Relaxed structures from a DFT study of these cases:
- SiH3Cl adsorbed on amorphous Al2O3 with 7.2 OH per nm²
- the reaction O-H* + SiH3Cl → O-SiH3* + HCl on amorphous Al2O3 with 7.2 OH per nm²
- the reaction O-H* + SiH3Cl → O-SiH2Cl* + H2 on amorphous Al2O3 with 7.2 OH per nm²
- the reaction SiH3Cl → SiH3* + Cl* on amorphous Al2O3 with 7.2 OH per nm²

They can include metastable forms and reference structures, such as a clean host or a free molecule. Learned potentials proposed many of the starting structures, and made any amorphous part.

A slab (Al36ClH15O61Si), relaxed in r2SCAN+rVV10 with the first 52 atoms held:
114
Lattice="10.3634 0 0 -0.0736 10.699 0 0 0 30" pbc="T T F"
H 0.559 4.656 6
H 9.607 0.713 6.198
H 5.632 10.403 6.731
O 0.467 5.129 6.828
O 9.748 10.666 6.761
H 9.216 6.821 7.071
O 5.081 10.394 7.52
H 5.85 3.325 7.611
H 1.074 0.032 7.696
O 8.667 6.339 7.703
O 9.895 2.857 7.856
O 7.309 9.059 7.923
O 7.394 1.112 8.008
O 5.21 2.731 8.013
O 2.407 3.369 8.13
Al 9.449 4.684 8.081
Al 1.776 5.05 8.104
O 2.843 6.349 8.106
Al 8.641 10.293 8.097
O 1.708 0.529 8.281
Al 1.059 2.227 8.485
Al 5.694 1.061 8.626
O 7.882 4.029 8.639
O 9.609 8.793 8.656
Al 8.473 2.212 8.85
Al 5.698 9.097 8.78
Al 8.071 7.672 8.858
O 3.776 9.044 9.201
Al 3.864 3.176 9.336
O 0.419 4.942 9.326
O 9.387 0.712 9.424
Al 3.141 7.388 9.432
O 4.031 1.361 9.509
O 6.329 7.542 9.528
Al 2.936 10.63 9.5
O 5.972 10.427 9.972
Al 6.879 4.149 10.114
O 0.801 2.328 10.245
O 5.134 4.168 10.174
Al 10.305 8.272 10.16
O 1.593 7.613 10.329
O 9.011 7.104 10.36
O 7.605 2.534 10.503
O 2.728 4.054 10.619
Al 0.226 0.58 10.739
O 4.096 6.629 10.674
Al 0.954 4.024 10.782
O 1.936 10.629 10.955
O 7.274 5.504 11.122
Al 5.875 6.843 11.183
O 9.971 9.604 11.252
Al 4.009 4.947 11.604
Al 8.891 5.924 11.704
Al 5.921 10.137 11.682
O 10.071 4.556 11.961
Al 8.069 1.798 12.065
Al 1.97 7.271 12.08
O 9.804 1.347 12.197
O 6.348 8.419 12.184
O 7.125 0.423 12.479
O 2.456 5.644 12.547
O 5.224 5.963 12.612
O 0.264 7.443 12.677
Al 2.53 10.381 12.676
O 4.413 10.476 12.659
O 4.488 3.6 12.802
Al 10.056 9.146 12.9
O 2.741 8.516 13.098
O 7.628 3.092 13.159
O 2.326 1.392 13.334
O 8.619 5.922 13.514
O 0.881 10.213 13.534
Al 0.386 1.219 13.728
Al 3.517 2.538 13.79
Al 6.029 3.293 13.778
Al 9.696 4.331 13.834
Al 7.037 8.498 13.853
O 8.792 8.616 13.975
Al 5.141 0.115 14.311
Al 2.242 5.342 14.266
Al 5.133 6.111 14.312
O 5.069 1.863 14.415
O 0.243 2.888 14.368
Al 9.923 7.04 14.462
O 0.557 5.538 14.555
H 1.586 3.3 14.801
O 2.566 3.683 14.78
O 6.471 7.13 14.798
O 6.545 9.959 14.787
O 9.417 0.83 14.911
O 6.037 4.686 14.905
O 3.468 6.513 14.852
Al 2.788 8.252 14.924
Al 7.639 5.605 15.098
O 0.942 8.075 15.232
O 8.648 4.138 15.35
O 3.781 9.898 15.284
Al 8.007 10.648 15.621
Al 9.212 2.483 15.794
H 0.595 8.747 15.834
O 8.832 6.738 15.943
O 7.593 1.562 16.258
H 8.546 7.585 16.347
O 8.494 9.393 16.737
H 6.822 1.777 16.796
O 3.073 8.276 16.751
Si 3.719 9.963 17.021
O 10.133 2.371 17.243
Cl 4.555 1.341 17.259
H 2.56 7.807 17.409
H 0.223 3.125 17.613
H 8.68 9.648 17.642
H 2.442 10.391 17.631
H 4.885 9.447 17.759
